Relaxed structures: I4/mmm TiGa3(001) on Fm-3m Au(100)

5 cells of TiGa3(001) on 8 of Au(100), with [2-10] along [001]; the film is strained by −1.9% and −1.9% in the plane and +1.3% along its normal. The learned potential PET-MAD placed the film on the substrate, for up to three pairs of terminations. DFT then relaxed up to 6 Å on each side of the interface, with the rest of the substrate held and the rest of the film rigid, and the same atoms of each slab alone.

The interface (48 Au, 45 Ga and 15 Ti atoms), relaxed in r2SCAN+rVV10:
108
Lattice="5.8147 5.8147 0 -5.8147 5.8147 0 0 0 38.4" pbc="T T F"
Au -1.451 4.355 7.383
Au 1.456 4.355 7.383
Au -4.358 7.262 7.383
Au -1.451 7.262 7.383
Au 1.456 7.262 7.383
Au 4.364 7.262 7.383
Au -1.451 10.17 7.383
Au 1.456 10.17 7.383
Au 0.001 2.9 9.42
Au -2.906 5.807 9.42
Au 0.001 5.807 9.42
Au 2.908 5.807 9.42
Au -2.906 8.715 9.42
Au 0.001 8.715 9.42
Au 2.908 8.715 9.42
Au 0.001 11.622 9.42
Au -1.447 1.457 11.488
Au -4.354 4.364 11.488
Au -1.447 4.364 11.488
Au 1.46 4.364 11.488
Au -4.354 7.271 11.488
Au -1.447 7.271 11.488
Au 1.46 7.271 11.488
Au -1.447 10.179 11.488
Au -0.003 0.016 13.52
Au -2.912 2.942 13.522
Au 0.014 2.923 13.521
Au -2.91 5.815 13.525
Au 0.013 5.797 13.518
Au 2.938 5.83 13.521
Au -2.894 8.722 13.527
Au -0.021 8.721 13.52
Au -1.45 1.513 15.425
Au 1.5 4.377 15.428
Au -1.443 7.229 15.429
Au 1.402 10.186 15.428
Au 1.458 1.47 15.739
Au 1.46 7.283 15.676
Au -1.457 4.372 15.783
Au 4.358 4.376 15.783
Au -3.268 3.366 17.748
Au 0.349 5.411 17.738
Au 3.336 6.194 17.743
Au -0.436 8.391 17.745
Au -0.388 2.485 17.8
Au 2.455 3.317 17.807
Au -5.372 5.456 17.799
Au -2.529 6.287 17.804
Ga 1.451 7.294 19.285
Ti 1.45 1.481 19.9
Ga 0.212 3.827 19.92
Ga -3.123 4.95 19.928
Ga 4.92 6.056 19.924
Ga -2.017 8.535 19.928
Ti -2.071 2.539 20.036
Ti 2.509 5.005 20.036
Ti -0.839 6.238 20.035
Ti 0.394 9.587 20.035
Ga -0.304 2.037 22.158
Ga 2.005 3.237 22.159
Ga -1.456 4.389 22.177
Ga 4.359 4.389 22.178
Ga -4.919 5.542 22.158
Ga 0.846 5.581 22.183
Ga -2.609 6.742 22.159
Ga 3.167 6.692 22.184
Ga -0.265 7.901 22.183
Ga 2.056 9.013 22.184
Ga 1.451 1.482 24.368
Ga -2.039 2.644 24.384
Ti 0.291 3.807 24.37
Ti -3.203 4.972 24.37
Ga 2.613 4.973 24.385
Ga -0.873 6.135 24.385
Ti 4.941 6.137 24.37
Ti 1.451 7.297 24.382
Ti -2.039 8.457 24.37
Ga 0.289 9.622 24.385
Ga -0.293 2.066 26.584
Ga 2.034 3.228 26.585
Ga -1.455 4.391 26.585
Ga 4.359 4.392 26.584
Ga -4.944 5.554 26.585
Ga 0.87 5.555 26.584
Ga -2.619 6.717 26.584
Ga 3.197 6.717 26.585
Ga -0.292 7.88 26.585
Ga 2.033 9.043 26.584
Ti 1.449 1.478 28.706
Ti -2.039 2.641 28.706
Ti 2.612 4.967 28.706
Ti -0.877 6.13 28.706
Ti 0.286 9.619 28.706
Ga 0.287 3.804 28.853
Ga -3.202 4.967 28.853
Ga 4.939 6.13 28.853
Ga 1.45 7.293 28.853
Ga -2.039 8.456 28.853
Ga -0.298 2.066 30.995
Ga 2.031 3.229 30.992
Ga -1.458 4.392 30.992
Ga 4.354 4.391 30.995
Ga -4.947 5.555 30.992
Ga 0.865 5.554 30.995
Ga -2.624 6.717 30.995
Ga 3.194 6.718 30.992
Ga -0.295 7.881 30.992
Ga 2.028 9.043 30.995

The strained slab of I4/mmm TiGa3(001) alone (45 Ga and 15 Ti atoms), relaxed in r2SCAN+rVV10:
60
Lattice="5.8147 5.8147 0 -5.8147 5.8147 0 0 0 25.6" pbc="T T F"
Ga 0.287 3.816 7.171
Ga -3.202 4.979 7.171
Ga 4.938 6.142 7.171
Ga 1.45 7.304 7.171
Ga -2.039 8.467 7.17
Ti 1.45 1.49 7.56
Ti -2.039 2.654 7.56
Ti 2.613 4.979 7.56
Ti -0.876 6.142 7.56
Ti 0.287 9.631 7.56
Ga -0.295 2.073 9.645
Ga 2.032 3.236 9.645
Ga -1.457 4.399 9.645
Ga 4.357 4.399 9.645
Ga -4.946 5.562 9.645
Ga 0.868 5.561 9.645
Ga -2.62 6.724 9.645
Ga 3.194 6.725 9.645
Ga -0.294 7.887 9.645
Ga 2.031 9.051 9.645
Ga 1.45 1.491 11.847
Ga -2.039 2.654 11.847
Ga 2.612 4.979 11.847
Ga -0.876 6.143 11.847
Ga 0.287 9.631 11.847
Ti 0.287 3.817 11.902
Ti -3.202 4.979 11.902
Ti 4.938 6.142 11.902
Ti 1.449 7.305 11.902
Ti -2.039 8.468 11.902
Ga -0.294 2.075 14.097
Ga 2.032 3.237 14.098
Ga -1.457 4.4 14.098
Ga 4.358 4.401 14.097
Ga -4.945 5.563 14.098
Ga 0.869 5.563 14.097
Ga -2.62 6.726 14.097
Ga 3.195 6.726 14.098
Ga -0.294 7.889 14.098
Ga 2.032 9.052 14.097
Ti 1.448 1.487 16.219
Ti -2.041 2.65 16.219
Ti 2.611 4.976 16.219
Ti -0.878 6.139 16.219
Ti 0.285 9.628 16.219
Ga 0.286 3.813 16.366
Ga -3.203 4.976 16.366
Ga 4.938 6.139 16.366
Ga 1.449 7.302 16.366
Ga -2.04 8.465 16.366
Ga -0.299 2.074 18.508
Ga 2.029 3.238 18.506
Ga -1.459 4.401 18.506
Ga 4.352 4.4 18.508
Ga -4.948 5.564 18.506
Ga 0.864 5.563 18.508
Ga -2.625 6.726 18.508
Ga 3.192 6.727 18.506
Ga -0.296 7.89 18.506
Ga 2.026 9.052 18.508

The interface (48 Au, 45 Ga and 15 Ti atoms), relaxed in r2SCAN+rVV10:
108
Lattice="5.8147 5.8147 0 -5.8147 5.8147 0 0 0 38.4" pbc="T T F"
Au -1.451 4.355 7.274
Au 1.456 4.355 7.274
Au -4.358 7.262 7.274
Au -1.451 7.262 7.274
Au 1.456 7.262 7.274
Au 4.364 7.262 7.274
Au -1.451 10.17 7.274
Au 1.456 10.17 7.274
Au 0.001 2.9 9.311
Au -2.906 5.807 9.311
Au 0.001 5.807 9.311
Au 2.908 5.807 9.311
Au -2.906 8.715 9.311
Au 0.001 8.715 9.311
Au 2.908 8.715 9.311
Au 0.001 11.622 9.311
Au -1.447 1.457 11.379
Au -4.354 4.364 11.379
Au -1.447 4.364 11.379
Au 1.46 4.364 11.379
Au -4.354 7.271 11.379
Au -1.447 7.271 11.379
Au 1.46 7.271 11.379
Au -1.447 10.179 11.379
Au -0.005 2.9 13.369
Au 2.904 2.924 13.369
Au -5.796 5.805 13.369
Au -2.887 5.829 13.369
Au -2.879 2.916 13.459
Au -0.012 5.814 13.459
Au 2.92 5.798 13.459
Au 0.003 8.746 13.459
Au -1.213 1.413 15.359
Au 1.419 4.133 15.359
Au -4.308 4.596 15.36
Au -1.676 7.316 15.359
Au 1.462 7.273 15.402
Au -1.444 4.364 15.625
Au -1.444 10.179 15.624
Au -4.351 7.271 16.414
Au 2.433 5.481 17.486
Au -0.326 6.303 17.488
Au 3.255 8.239 17.489
Au 0.497 9.063 17.49
Au 0.238 3.551 17.88
Au -3.12 5.177 17.879
Au 5.185 6.043 17.88
Au -2.255 8.499 17.879
Ga -1.44 4.364 19.805
Ga 0.895 5.52 19.762
Ga 3.218 6.698 19.762
Ga -0.284 7.843 19.763
Ga 2.039 9.022 19.763
Ga -1.441 10.178 19.805
Ga -0.266 2.007 19.872
Ga 2.018 3.189 19.872
Ga -4.898 5.539 19.871
Ga -2.615 6.72 19.872
Ti -2.033 2.604 21.895
Ti 2.615 4.956 21.895
Ti -0.847 6.123 21.895
Ga 1.467 7.271 21.948
Ti 0.32 9.585 21.895
Ga 0.29 3.784 22.016
Ga -3.17 4.942 22.016
Ga 4.954 6.093 22.016
Ti -4.347 7.271 21.963
Ga -2.019 8.448 22.016
Ga -0.282 2.031 24.136
Ga 2.043 3.205 24.136
Ga -1.44 4.363 24.138
Ga -4.922 5.521 24.136
Ga 0.882 5.532 24.128
Ga -2.597 6.695 24.136
Ga 3.206 6.684 24.128
Ga -0.271 7.856 24.128
Ga 2.054 9.009 24.128
Ga -1.44 10.178 24.137
Ti 0.304 3.781 26.279
Ti -3.185 4.944 26.279
Ti 4.956 6.107 26.279
Ti 1.467 7.27 26.279
Ti -2.022 8.433 26.279
Ga -2.021 2.618 26.43
Ga 2.631 4.944 26.43
Ga -0.858 6.107 26.43
Ga -4.347 7.27 26.43
Ga 0.305 9.595 26.43
Ga -0.273 2.04 28.541
Ga 2.053 3.199 28.539
Ga -1.436 4.362 28.539
Ga -4.925 5.525 28.539
Ga 0.89 5.528 28.541
Ga -2.599 6.691 28.541
Ga 3.216 6.688 28.539
Ga -0.273 7.851 28.539
Ga 2.053 9.017 28.541
Ga -1.436 10.18 28.541
Ti -2.023 2.61 30.681
Ti 2.629 4.936 30.681
Ti -0.86 6.099 30.681
Ti -4.349 7.261 30.681
Ti 0.303 9.587 30.681
Ga 0.306 3.773 31.154
Ga -3.183 4.936 31.154
Ga 4.957 6.099 31.154
Ga 1.468 7.262 31.154
Ga -2.02 8.425 31.154

The strained slab of I4/mmm TiGa3(001) alone (45 Ga and 15 Ti atoms), relaxed in r2SCAN+rVV10:
60
Lattice="5.8147 5.8147 0 -5.8147 5.8147 0 0 0 25.6" pbc="T T F"
Ga -0.272 2.038 7.022
Ga 2.054 3.202 7.022
Ga -1.435 4.364 7.022
Ga -4.924 5.527 7.022
Ga 0.891 5.527 7.022
Ga -2.598 6.69 7.022
Ga 3.217 6.69 7.022
Ga -0.272 7.853 7.022
Ga 2.054 9.016 7.022
Ga -1.435 10.179 7.022
Ga 0.309 3.783 9.186
Ga -3.179 4.946 9.186
Ga 4.961 6.109 9.186
Ga 1.472 7.272 9.186
Ga -2.016 8.435 9.186
Ti -2.016 2.62 9.287
Ti 2.635 4.946 9.287
Ti -0.853 6.109 9.287
Ti -4.342 7.272 9.287
Ti 0.309 9.598 9.287
Ga -0.272 2.039 11.465
Ga 2.054 3.202 11.465
Ga -1.435 4.365 11.465
Ga -4.923 5.528 11.465
Ga 0.891 5.528 11.465
Ga -2.597 6.691 11.465
Ga 3.217 6.691 11.465
Ga -0.272 7.854 11.465
Ga 2.054 9.017 11.465
Ga -1.434 10.18 11.465
Ti 0.31 3.784 13.625
Ti -3.179 4.947 13.625
Ti 4.961 6.11 13.625
Ti 1.473 7.273 13.625
Ti -2.016 8.436 13.625
Ga -2.015 2.62 13.776
Ga 2.637 4.946 13.776
Ga -0.852 6.109 13.776
Ga -4.341 7.272 13.776
Ga 0.311 9.598 13.776
Ga -0.268 2.042 15.887
Ga 2.059 3.202 15.885
Ga -1.43 4.365 15.885
Ga -4.919 5.528 15.885
Ga 0.895 5.531 15.887
Ga -2.594 6.694 15.887
Ga 3.221 6.691 15.885
Ga -0.267 7.854 15.885
Ga 2.058 9.02 15.887
Ga -1.431 10.183 15.887
Ti -2.018 2.612 18.026
Ti 2.634 4.938 18.026
Ti -0.854 6.101 18.026
Ti -4.343 7.264 18.026
Ti 0.308 9.59 18.026
Ga 0.311 3.776 18.5
Ga -3.178 4.939 18.5
Ga 4.963 6.101 18.5
Ga 1.474 7.264 18.5
Ga -2.015 8.427 18.5
